Relaxed structures: Pnma Co2Si(101) on Fm-3m Li2Se(111)

2 cells of Co2Si(101) on 4 of Li2Se(111), with [010] along [1-21]; the film is strained by −0.4% and −0.6% in the plane and +0.5% along its normal. The learned potential PET-MAD placed the film on the substrate, for up to three pairs of terminations. DFT then relaxed up to 6 Å on each side of the interface, with the rest of the substrate held and the rest of the film rigid, and the same atoms of each slab alone.

The interface (48 Co, 48 Li, 24 Se and 24 Si atoms), relaxed in r2SCAN+rVV10:
144
Lattice="0 7.292 0 -8.4201 0 0 0 0 44.8" pbc="T T F"
Li -8.418 0.001 7.025
Li -4.208 0.001 7.025
Li -6.313 3.648 7.025
Li -2.103 3.648 7.025
Se -6.314 1.215 7.698
Se -2.104 1.215 7.698
Se -8.419 4.861 7.698
Se -4.209 4.861 7.698
Li -8.416 2.435 8.595
Li -4.206 2.435 8.595
Li -6.311 6.081 8.595
Li -2.101 6.081 8.595
Li -6.316 1.214 10.287
Li -2.106 1.214 10.287
Li -4.211 4.86 10.287
Li -0.001 4.86 10.287
Se -4.213 2.43 11.158
Se -0.003 2.43 11.158
Se -6.318 6.076 11.158
Se -2.108 6.076 11.158
Li -4.21 0 12
Li 0 0 12
Li -6.315 3.646 12
Li -2.105 3.646 12
Li -4.21 2.431 13.719
Li 0 2.431 13.719
Li -6.315 6.077 13.719
Li -2.105 6.077 13.719
Se -4.21 0 14.578
Se 0 0 14.578
Se -6.315 3.646 14.578
Se -2.105 3.646 14.578
Li -6.315 1.215 15.437
Li -2.105 1.215 15.437
Li -4.21 4.861 15.437
Li 0 4.861 15.437
Li -4.21 0 17.156
Li 0 0 17.156
Li -6.315 3.646 17.156
Li -2.105 3.646 17.156
Se -6.315 1.215 18.015
Se -2.105 1.215 18.015
Se -4.21 4.861 18.015
Se 0 4.861 18.015
Li -4.21 2.431 18.875
Li 0 2.431 18.875
Li -6.315 6.077 18.875
Li -2.105 6.077 18.875
Li -6.315 1.215 20.593
Li -2.105 1.215 20.593
Li -4.21 4.861 20.593
Li 0 4.861 20.593
Se -4.215 2.427 21.443
Se -2.106 6.042 21.42
Se -6.317 6.067 21.431
Se -0.018 2.437 21.484
Li -4.189 7.281 22.212
Li -0.025 7.281 22.249
Li -6.316 3.628 22.297
Li -2.14 3.62 22.325
Li -4.247 2.444 24.029
Li -6.346 6.048 23.968
Li -2.128 6.008 23.976
Li -8.401 2.372 24.093
Se -4.143 7.265 24.723
Se -0.027 7.223 24.771
Se -6.328 3.589 24.897
Se -2.243 3.627 25.054
Li -2.066 1.109 25.398
Li -0.096 4.847 25.499
Li -6.135 1.076 25.645
Li -4.416 5.007 25.577
Co -3.65 7.156 27.117
Co -3.519 3.446 27.224
Co -0.306 7.097 27.361
Co -6.065 3.456 27.609
Co -2.1 5.265 27.626
Si -7.486 1.64 27.678
Co -2.066 1.692 27.74
Si -7.365 5.336 27.676
Co -0.28 3.506 27.768
Co -6.111 7.16 27.971
Si -4.487 1.646 28.139
Si -4.465 5.318 28.149
Si -2.061 7.113 28.928
Si -2.127 3.5 29.083
Co -0.416 1.61 29.43
Co -0.425 5.38 29.375
Co -4.411 3.479 29.589
Co -4.372 7.134 29.612
Co -6.203 1.706 29.67
Co -6.185 5.28 29.67
Si -7.541 3.497 29.803
Si -7.496 7.133 29.87
Co -2.749 1.636 30.2
Co -2.752 5.335 30.182
Co -1.081 7.13 31.042
Co -1.054 3.493 31.062
Si -4.695 1.669 31.386
Si -4.684 5.305 31.394
Co -6.011 3.489 31.533
Co -7.813 1.659 31.593
Co -7.816 5.315 31.576
Co -5.986 7.131 31.558
Co -3.413 3.485 31.871
Co -3.414 7.135 31.888
Si -1.692 1.664 32.217
Si -1.699 5.312 32.216
Si -7.83 3.486 32.968
Si -7.83 7.132 32.968
Co -6.1 1.663 33.311
Co -6.1 5.309 33.311
Co -1.7 3.488 33.603
Co -1.7 7.134 33.603
Co -3.498 1.665 33.659
Co -3.498 5.311 33.659
Si -4.808 3.487 33.795
Si -4.808 7.134 33.795
Co -0.04 1.663 34.107
Co -0.04 5.309 34.107
Co -6.755 3.488 34.976
Co -6.755 7.134 34.976
Si -1.972 1.665 35.373
Si -1.972 5.311 35.373
Co -3.293 3.488 35.513
Co -3.293 7.134 35.513
Co -5.112 1.664 35.563
Co -5.112 5.31 35.563
Co -0.665 3.488 35.797
Co -0.665 7.134 35.797
Si -7.445 1.665 36.109
Si -7.445 5.311 36.109
Si -4.911 3.487 37.126
Si -4.911 7.133 37.126
Co -3.401 1.664 37.294
Co -3.401 5.31 37.294
Co -0.794 1.665 37.538
Co -7.365 3.489 37.473
Co -0.794 5.311 37.538
Co -7.365 7.135 37.473
Si -2.083 3.488 37.66
Si -2.083 7.134 37.66
Co -5.996 1.664 37.858
Co -5.996 5.31 37.858

The strained slab of Pnma Co2Si(101) alone (48 Co and 24 Si atoms), relaxed in r2SCAN+rVV10:
72
Lattice="0 7.292 0 -8.4201 0 0 0 0 24" pbc="T T F"
Co -3.472 3.452 6.721
Co -3.472 7.098 6.721
Si -7.411 1.629 6.823
Si -7.412 5.275 6.823
Co -2.172 1.629 7.119
Co -0.306 3.452 7.067
Co -2.171 5.275 7.119
Co -0.306 7.098 7.067
Co -6.148 3.452 7.305
Co -6.148 7.098 7.305
Si -4.671 1.629 7.356
Si -4.669 5.275 7.357
Si -2.072 3.452 8.49
Si -2.072 7.098 8.49
Co -0.432 1.629 8.76
Co -0.432 5.275 8.76
Co -4.408 3.452 9.012
Co -4.408 7.098 9.012
Co -6.198 1.629 9.08
Co -6.198 5.275 9.08
Si -7.532 3.452 9.209
Si -7.532 7.098 9.209
Co -2.749 1.629 9.629
Co -2.75 5.275 9.629
Co -1.046 3.452 10.48
Co -1.046 7.098 10.48
Si -4.704 1.629 10.78
Si -4.705 5.275 10.78
Co -6.015 3.451 10.944
Co -6.015 7.098 10.944
Co -7.813 1.628 10.969
Co -7.813 5.274 10.969
Co -3.42 3.452 11.288
Co -3.42 7.098 11.288
Si -1.695 1.629 11.633
Si -1.695 5.275 11.633
Si -7.836 3.451 12.371
Si -7.836 7.097 12.371
Co -6.106 1.627 12.714
Co -6.106 5.273 12.714
Co -1.706 3.453 13.005
Co -1.706 7.099 13.005
Co -3.504 1.63 13.062
Co -3.504 5.276 13.062
Si -4.814 3.452 13.198
Si -4.814 7.098 13.198
Co -0.046 1.628 13.51
Co -0.046 5.274 13.51
Co -6.761 3.453 14.379
Co -6.761 7.099 14.379
Si -1.978 1.63 14.776
Si -1.978 5.276 14.776
Co -3.299 3.453 14.915
Co -3.299 7.099 14.915
Co -5.118 1.628 14.966
Co -5.118 5.274 14.966
Co -0.671 3.453 15.2
Co -0.671 7.099 15.2
Si -7.45 1.63 15.512
Si -7.45 5.276 15.512
Si -4.917 3.452 16.529
Si -4.917 7.098 16.529
Co -3.407 1.629 16.697
Co -3.407 5.275 16.697
Co -0.8 1.63 16.941
Co -7.37 3.454 16.876
Co -0.8 5.276 16.941
Co -7.37 7.1 16.876
Si -2.089 3.453 17.063
Si -2.089 7.099 17.063
Co -6.002 1.629 17.261
Co -6.002 5.275 17.261

The interface (48 Co, 48 Li, 24 Se and 24 Si atoms), relaxed in r2SCAN+rVV10:
144
Lattice="0 7.292 0 -8.4201 0 0 0 0 44.8" pbc="T T F"
Li -8.418 0.001 6.829
Li -4.208 0.001 6.829
Li -6.313 3.648 6.829
Li -2.103 3.648 6.829
Se -6.314 1.215 7.503
Se -2.104 1.215 7.503
Se -8.419 4.861 7.503
Se -4.209 4.861 7.503
Li -8.416 2.435 8.399
Li -4.206 2.435 8.399
Li -6.311 6.081 8.399
Li -2.101 6.081 8.399
Li -6.316 1.214 10.091
Li -2.106 1.214 10.091
Li -4.211 4.86 10.091
Li -0.001 4.86 10.091
Se -4.213 2.43 10.963
Se -0.003 2.43 10.963
Se -6.318 6.076 10.963
Se -2.108 6.076 10.963
Li -4.21 0 11.804
Li 0 0 11.804
Li -6.315 3.646 11.804
Li -2.105 3.646 11.804
Li -4.21 2.431 13.523
Li 0 2.431 13.523
Li -6.315 6.077 13.523
Li -2.105 6.077 13.523
Se -4.21 0 14.382
Se 0 0 14.382
Se -6.315 3.646 14.382
Se -2.105 3.646 14.382
Li -6.315 1.215 15.242
Li -2.105 1.215 15.242
Li -4.21 4.861 15.242
Li 0 4.861 15.242
Li -4.21 0 16.96
Li 0 0 16.96
Li -6.315 3.646 16.96
Li -2.105 3.646 16.96
Se -6.315 1.215 17.82
Se -2.105 1.215 17.82
Se -4.21 4.861 17.82
Se 0 4.861 17.82
Li -4.21 2.431 18.679
Li 0 2.431 18.679
Li -6.315 6.077 18.679
Li -2.105 6.077 18.679
Li -6.315 1.215 20.398
Li -2.105 1.215 20.398
Li -4.21 4.861 20.398
Li 0 4.861 20.398
Se -4.162 2.439 21.208
Se -0.024 2.399 21.259
Se -6.34 6.096 21.271
Se -2.1 6.091 21.306
Li -0.023 0.001 22.001
Li -6.312 3.598 21.96
Li -4.215 0.022 22.097
Li -2.056 3.695 22.183
Li -4.179 2.418 23.748
Li -6.353 5.942 23.846
Li -8.414 2.408 23.909
Li -2.05 6.146 24.013
Se -6.242 3.51 24.378
Se -4.272 0.04 24.644
Se -1.904 3.784 24.79
Li -4.148 4.814 25.281
Se -0.311 0.027 25.419
Li -6.466 0.951 25.484
Li -2.358 1.465 25.472
Li -7.944 4.402 25.939
Co -4.247 0.592 27.16
Si -5.856 2.532 27.22
Si -5.853 6.069 27.229
Co -1.756 4.179 27.398
Co -1.551 0.61 27.616
Co -4.348 4.278 27.582
Co -8.094 6.239 27.576
Co -8.128 2.396 27.674
Si -2.946 2.384 27.841
Si -2.894 6.082 27.78
Co -6.414 0.653 28.309
Co -6.53 4.293 28.352
Si -0.196 4.28 29.062
Co -4.817 2.446 29.188
Co -4.793 6.101 29.176
Si -0.043 0.625 29.297
Co -3.149 0.62 29.5
Co -1.359 2.432 29.547
Co -3.099 4.265 29.54
Co -1.364 6.103 29.517
Co -7.22 2.478 29.89
Co -7.224 6.081 29.879
Si -5.457 0.621 30.318
Si -5.425 4.279 30.313
Si -3.162 2.443 30.956
Si -3.152 6.092 30.954
Co -1.473 0.62 31.276
Co -1.448 4.275 31.266
Co -7.303 0.631 31.643
Co -5.484 2.448 31.657
Co -7.276 4.274 31.658
Co -5.481 6.095 31.657
Si -0.19 2.455 31.805
Si -0.183 6.091 31.799
Co -3.809 0.623 32.136
Co -3.799 4.272 32.146
Co -2.156 2.451 33.013
Co -2.156 6.097 33.013
Si -5.773 0.627 33.362
Si -5.773 4.272 33.362
Co -0.477 0.626 33.537
Co -7.084 2.449 33.523
Co -0.477 4.272 33.537
Co -7.084 6.095 33.523
Co -4.486 2.449 33.854
Co -4.486 6.095 33.854
Si -2.756 0.627 34.18
Si -2.756 4.273 34.18
Si -0.496 2.449 34.898
Si -0.496 6.095 34.898
Co -7.182 0.627 35.279
Co -7.182 4.273 35.279
Co -4.555 0.626 35.605
Co -2.797 2.45 35.595
Co -4.555 4.272 35.605
Co -2.797 6.096 35.595
Si -5.893 2.449 35.775
Si -5.893 6.095 35.775
Co -1.162 0.627 36.054
Co -1.162 4.273 36.054
Co -7.871 2.45 36.911
Co -7.871 6.096 36.911
Co -6.182 0.626 37.404
Si -3.082 0.627 37.413
Co -4.373 2.451 37.421
Co -6.182 4.272 37.404
Si -3.082 4.273 37.413
Co -4.373 6.097 37.421
Co -1.699 2.449 37.731
Co -1.699 6.095 37.731
Si -0.044 0.627 38.021
Si -0.044 4.273 38.021

The strained slab of Pnma Co2Si(101) alone (48 Co and 24 Si atoms), relaxed in r2SCAN+rVV10:
72
Lattice="0 7.292 0 -8.4201 0 0 0 0 24" pbc="T T F"
Si -5.864 2.448 6.549
Si -5.864 6.094 6.549
Co -4.186 0.625 6.836
Co -4.186 4.271 6.836
Si -2.794 2.448 7.09
Si -2.794 6.094 7.09
Co -1.502 0.625 7.155
Co -8.162 2.448 7.155
Co -1.502 4.271 7.155
Co -8.162 6.094 7.155
Co -6.432 0.625 7.663
Co -6.432 4.271 7.663
Co -4.746 2.448 8.53
Co -4.746 6.094 8.53
Si -0.004 0.625 8.787
Si -0.004 4.271 8.787
Co -3.114 0.625 8.973
Co -1.338 2.448 8.989
Co -3.114 4.271 8.973
Co -1.338 6.094 8.989
Co -7.132 2.448 9.3
Co -7.132 6.094 9.3
Si -5.416 0.625 9.678
Si -5.416 4.271 9.678
Si -3.155 2.448 10.38
Si -3.155 6.094 10.38
Co -1.445 0.625 10.715
Co -1.445 4.271 10.715
Co -7.252 0.625 11.061
Co -5.436 2.448 11.056
Co -7.252 4.271 11.061
Co -5.436 6.094 11.056
Si -0.15 2.448 11.22
Si -0.15 6.094 11.22
Co -3.78 0.625 11.567
Co -3.78 4.271 11.567
Co -2.12 2.449 12.43
Co -2.12 6.095 12.43
Si -5.736 0.625 12.778
Si -5.736 4.271 12.778
Co -7.047 2.448 12.94
Co -7.047 6.094 12.94
Co -0.44 0.624 12.954
Co -0.44 4.27 12.954
Co -4.449 2.447 13.271
Co -4.449 6.093 13.271
Si -2.719 0.626 13.597
Si -2.719 4.272 13.597
Si -0.459 2.447 14.315
Si -0.459 6.093 14.315
Co -7.145 0.625 14.696
Co -7.145 4.271 14.696
Co -4.518 0.624 15.022
Co -2.76 2.449 15.011
Co -4.518 4.27 15.022
Co -2.76 6.095 15.011
Si -5.856 2.448 15.191
Si -5.856 6.094 15.191
Co -1.125 0.625 15.471
Co -1.125 4.271 15.471
Co -7.834 2.449 16.328
Co -7.834 6.095 16.328
Co -6.145 0.625 16.821
Si -3.045 0.626 16.829
Co -4.337 2.449 16.837
Co -6.145 4.271 16.821
Si -3.045 4.272 16.829
Co -4.337 6.095 16.837
Co -1.662 2.447 17.148
Co -1.662 6.093 17.148
Si -0.007 0.626 17.437
Si -0.007 4.272 17.437

The interface (48 Co, 48 Li, 24 Se and 24 Si atoms), relaxed in r2SCAN+rVV10:
144
Lattice="0 7.292 0 -8.4201 0 0 0 0 44.8" pbc="T T F"
Li -8.418 0.001 6.735
Li -4.208 0.001 6.735
Li -6.313 3.648 6.735
Li -2.103 3.648 6.735
Se -6.314 1.215 7.409
Se -2.104 1.215 7.409
Se -8.419 4.861 7.409
Se -4.209 4.861 7.409
Li -8.416 2.435 8.306
Li -4.206 2.435 8.306
Li -6.311 6.081 8.306
Li -2.101 6.081 8.306
Li -6.316 1.214 9.997
Li -2.106 1.214 9.997
Li -4.211 4.86 9.997
Li -0.001 4.86 9.997
Se -4.213 2.43 10.869
Se -0.003 2.43 10.869
Se -6.318 6.076 10.869
Se -2.108 6.076 10.869
Li -4.21 0 11.71
Li 0 0 11.71
Li -6.315 3.646 11.71
Li -2.105 3.646 11.71
Li -4.21 2.431 13.429
Li 0 2.431 13.429
Li -6.315 6.077 13.429
Li -2.105 6.077 13.429
Se -4.21 0 14.288
Se 0 0 14.288
Se -6.315 3.646 14.288
Se -2.105 3.646 14.288
Li -6.315 1.215 15.148
Li -2.105 1.215 15.148
Li -4.21 4.861 15.148
Li 0 4.861 15.148
Li -4.21 0 16.866
Li 0 0 16.866
Li -6.315 3.646 16.866
Li -2.105 3.646 16.866
Se -6.315 1.215 17.726
Se -2.105 1.215 17.726
Se -4.21 4.861 17.726
Se 0 4.861 17.726
Li -4.21 2.431 18.585
Li 0 2.431 18.585
Li -6.315 6.077 18.585
Li -2.105 6.077 18.585
Li -6.315 1.215 20.304
Li -2.105 1.215 20.304
Li -4.21 4.861 20.304
Li 0 4.861 20.304
Se -0.005 2.393 21.145
Se -4.204 2.451 21.149
Se -6.322 6.099 21.143
Se -2.102 6.058 21.192
Li -6.347 3.658 21.905
Li -4.202 0.026 21.962
Li -2.061 3.618 22.038
Li -0.019 7.263 22.021
Li -0.096 2.335 23.74
Li -4.117 2.416 23.714
Li -6.316 6.067 23.71
Li -2.117 6.085 23.793
Se -6.431 3.699 24.397
Se -4.185 0.035 24.504
Se -2.062 3.482 24.66
Se -0.011 7.254 24.744
Li -6.231 1.242 24.921
Li -0.129 4.796 25.049
Li -4.212 4.84 25.235
Li -2.182 0.919 25.785
Co -7.077 4.435 26.901
Co -0.834 2.808 26.951
Co -0.665 6.379 27.009
Co -7.222 0.817 27.056
Si -5.846 2.619 27.069
Si -5.88 6.28 27.066
Co -4.53 0.814 27.173
Co -4.57 4.458 27.527
Si -2.861 6.22 27.625
Si -2.951 2.653 27.687
Si -0.683 0.896 28.331
Si -0.57 4.51 28.297
Co -7.429 2.663 28.729
Co -7.365 6.226 28.771
Co -2.939 0.8 29.054
Co -4.737 2.578 29.123
Co -2.898 4.463 29.12
Co -4.712 6.326 29.098
Si -6.093 0.806 29.166
Si -6.076 4.446 29.272
Co -1.286 6.298 29.534
Co -1.308 2.671 29.573
Co -8.037 0.814 30.404
Co -8.053 4.46 30.43
Si -3.229 2.624 30.822
Si -3.219 6.289 30.81
Co -4.584 0.806 30.955
Co -6.387 2.638 30.958
Co -4.551 4.458 30.959
Co -6.376 6.283 30.976
Co -1.939 0.811 31.276
Co -1.938 4.465 31.304
Si -0.238 2.633 31.611
Si -0.241 6.291 31.604
Si -6.389 0.815 32.364
Si -6.389 4.461 32.364
Co -4.671 2.632 32.7
Co -4.671 6.278 32.7
Co -0.247 0.816 33.013
Co -2.052 2.638 33.036
Co -0.247 4.462 33.013
Co -2.052 6.284 33.036
Si -3.377 0.812 33.177
Si -3.377 4.458 33.177
Co -6.999 2.637 33.554
Co -6.999 6.283 33.554
Co -5.345 0.815 34.384
Co -5.345 4.461 34.384
Si -0.537 2.638 34.776
Si -0.537 6.284 34.776
Co -1.848 0.815 34.906
Co -3.651 2.637 34.885
Co -1.848 4.461 34.906
Co -3.651 6.283 34.885
Co -7.666 0.815 35.247
Co -7.666 4.461 35.247
Si -5.957 2.638 35.606
Si -5.957 6.284 35.606
Si -3.758 0.815 36.2
Si -3.758 4.461 36.2
Co -2.01 2.639 36.692
Co -2.01 6.285 36.692
Co -7.812 2.638 36.934
Co -7.812 6.284 36.934
Co -5.967 0.815 36.959
Co -5.967 4.461 36.959
Si -0.709 0.816 37.134
Si -0.709 4.462 37.134
Co -4.351 2.638 37.362
Co -4.351 6.284 37.362
Co -2.767 0.817 38.125
Co -2.767 4.463 38.125

The strained slab of Pnma Co2Si(101) alone (48 Co and 24 Si atoms), relaxed in r2SCAN+rVV10:
72
Lattice="0 7.292 0 -8.4201 0 0 0 0 25.6" pbc="T T F"
Si -5.911 2.627 7.169
Si -5.91 6.273 7.169
Co -7.201 0.804 7.327
Co -0.634 2.628 7.328
Co -7.201 4.451 7.327
Co -0.636 6.273 7.329
Co -4.565 0.805 7.563
Co -4.565 4.45 7.563
Si -2.875 2.627 7.877
Si -2.876 6.273 7.876
Si -0.659 0.804 8.63
Si -0.659 4.45 8.631
Co -7.37 2.627 9.02
Co -7.37 6.273 9.02
Co -2.93 0.804 9.323
Co -4.712 2.627 9.318
Co -2.93 4.45 9.323
Co -4.712 6.273 9.318
Si -6.053 0.804 9.438
Si -6.053 4.45 9.438
Co -1.299 2.627 9.838
Co -1.299 6.274 9.839
Co -8.016 0.805 10.683
Co -8.016 4.451 10.683
Si -3.234 2.627 11.051
Si -3.234 6.273 11.051
Co -4.566 0.803 11.197
Co -6.358 2.628 11.21
Co -4.566 4.449 11.197
Co -6.358 6.274 11.21
Co -1.939 0.805 11.539
Co -1.939 4.451 11.539
Si -0.223 2.629 11.866
Si -0.223 6.275 11.866
Si -6.377 0.805 12.613
Si -6.377 4.451 12.613
Co -4.659 2.622 12.949
Co -4.659 6.268 12.949
Co -0.235 0.807 13.262
Co -2.04 2.629 13.285
Co -0.235 4.453 13.262
Co -2.04 6.275 13.285
Si -3.364 0.803 13.425
Si -3.364 4.449 13.425
Co -6.987 2.628 13.802
Co -6.987 6.274 13.802
Co -5.333 0.805 14.633
Co -5.333 4.451 14.633
Si -0.525 2.629 15.025
Si -0.525 6.275 15.025
Co -3.639 2.627 15.134
Co -3.639 6.273 15.134
Co -1.836 0.805 15.154
Co -1.836 4.451 15.154
Co -7.654 0.806 15.495
Co -7.654 4.452 15.495
Si -5.945 2.629 15.854
Si -5.945 6.275 15.854
Si -3.746 0.805 16.448
Si -3.746 4.451 16.448
Co -1.998 2.629 16.941
Co -1.998 6.275 16.941
Co -5.955 0.806 17.208
Co -7.8 2.629 17.182
Co -5.955 4.452 17.208
Co -7.8 6.275 17.182
Si -0.696 0.806 17.383
Si -0.696 4.452 17.383
Co -4.338 2.629 17.611
Co -4.338 6.275 17.611
Co -2.755 0.807 18.374
Co -2.755 4.453 18.374
